Relaxed structures: Fm-3m K2Te(110) on Pn-3m Cu2O(110)

1 cell of K2Te(110) on 2 of Cu2O(110), with [1-10] along [1-10]; the film is strained by +4.3% and +4.3% in the plane and −3.1% along its normal. The learned potential PET-MAD placed the film on the substrate, for up to three pairs of terminations. DFT then relaxed up to 6 Å on each side of the interface, with the rest of the substrate held and the rest of the film rigid, and the same atoms of each slab alone.

The interface (64 Cu, 14 K, 32 O and 7 Te atoms), relaxed in r2SCAN+rVV10:
117
Lattice="0 5.996 0 -8.4796 0 0 0 0 53.76" pbc="T T F"
Cu -6.662 3.002 6.56
Cu -2.422 3.002 6.56
O -6.235 0.005 7.242
O -1.995 0.005 7.242
O -8.43 3.002 7.212
O -4.191 3.002 7.212
Cu -5.117 1.411 7.37
Cu -0.877 1.411 7.37
Cu -5.115 4.595 7.375
Cu -0.875 4.595 7.375
Cu -7.337 0.005 8.689
Cu -3.097 0.005 8.689
Cu -7.556 2.997 8.875
Cu -3.316 2.997 8.875
O -8.429 0.005 10.189
O -4.189 0.005 10.189
Cu -5.24 1.518 10.232
Cu -1 1.518 10.232
Cu -5.236 4.486 10.226
Cu -0.996 4.486 10.226
O -6.327 3.004 10.255
O -2.087 3.004 10.255
Cu -7.42 0 11.711
Cu -3.18 0 11.711
Cu -7.42 2.998 11.711
Cu -3.18 2.998 11.711
O -6.36 0 13.21
O -2.12 0 13.21
Cu -5.3 1.499 13.21
Cu -1.06 1.499 13.21
O -4.24 2.998 13.21
O 0 2.998 13.21
Cu -5.3 4.497 13.21
Cu -1.06 4.497 13.21
Cu -7.42 0 14.709
Cu -3.18 0 14.709
Cu -7.42 2.998 14.709
Cu -3.18 2.998 14.709
O -4.24 0 16.208
O 0 0 16.208
Cu -5.3 1.499 16.208
Cu -1.06 1.499 16.208
O -6.36 2.998 16.208
O -2.12 2.998 16.208
Cu -5.3 4.497 16.208
Cu -1.06 4.497 16.208
Cu -7.42 0 17.706
Cu -3.18 0 17.706
Cu -7.42 2.998 17.706
Cu -3.18 2.998 17.706
O -6.36 0 19.206
O -2.12 0 19.206
Cu -5.3 1.499 19.206
Cu -1.06 1.499 19.206
O -4.24 2.998 19.206
O 0 2.998 19.206
Cu -5.3 4.497 19.206
Cu -1.06 4.497 19.206
Cu -7.42 0 20.704
Cu -3.18 0 20.704
Cu -7.42 2.998 20.704
Cu -3.18 2.998 20.704
O -4.24 0 22.203
O 0 0 22.203
Cu -5.3 1.499 22.203
Cu -1.06 1.499 22.203
O -6.36 2.998 22.203
O -2.12 2.998 22.203
Cu -5.3 4.497 22.203
Cu -1.06 4.497 22.203
Cu -7.42 0 23.703
Cu -3.18 0 23.703
Cu -7.42 2.998 23.703
Cu -3.18 2.998 23.703
O -6.234 0.004 25.096
Cu -1.088 1.499 25.137
Cu -1.087 4.502 25.137
O -2.182 0.003 25.23
Cu -5.221 1.514 25.171
O -4.177 3.002 25.243
O -0.001 3.001 25.194
Cu -5.22 4.49 25.171
Cu -7.461 0.004 26.433
Cu -3.329 0.001 26.718
Cu -7.46 2.999 26.746
Cu -3.219 3.001 26.802
O -0.26 0.003 27.695
Cu -1.267 1.538 27.866
Cu -1.265 4.463 27.865
Cu -5.527 1.443 28.213
Cu -5.527 4.553 28.213
O -4.373 0 28.297
O -6.491 2.998 28.311
O -2.251 3.001 28.343
Cu -7.512 5.992 29.208
Cu -2.763 5.995 29.318
K -7.627 2.993 30.614
K -3.328 2.996 30.602
Te -0.947 5.992 31.011
Te -5.341 2.989 33.479
K -3.316 5.987 33.513
K -7.261 5.986 33.585
K -7.503 2.985 36.255
K -3.187 2.987 36.254
Te -1.105 5.984 36.255
Te -5.345 2.986 39.041
K -7.427 5.985 39.04
K -3.264 5.983 39.041
K -7.503 2.985 41.827
K -3.187 2.987 41.826
Te -1.105 5.984 41.827
K -7.391 5.988 44.543
K -3.304 5.985 44.537
Te -5.353 2.991 44.669
K -7.734 2.989 47.248
Te -1.114 5.989 47.173
K -2.978 2.995 47.25

The strained slab of Fm-3m K2Te(110) alone (14 K and 7 Te atoms), relaxed in r2SCAN+rVV10:
21
Lattice="0 5.996 0 -8.4796 0 0 0 0 30.24" pbc="T T F"
K -7.735 2.985 6.914
K -2.979 2.991 6.911
Te -1.116 5.985 6.988
Te -5.354 2.986 9.493
K -7.392 5.983 9.618
K -3.305 5.981 9.623
K -7.504 2.981 12.334
K -3.188 2.982 12.333
Te -1.106 5.979 12.334
Te -5.346 2.981 15.12
K -7.428 5.98 15.119
K -3.264 5.979 15.12
K -7.504 2.981 17.906
K -3.188 2.982 17.905
Te -1.106 5.979 17.906
K -7.392 5.983 20.622
K -3.304 5.981 20.616
Te -5.354 2.986 20.748
K -7.734 2.985 23.327
K -2.978 2.991 23.329
Te -1.114 5.984 23.252
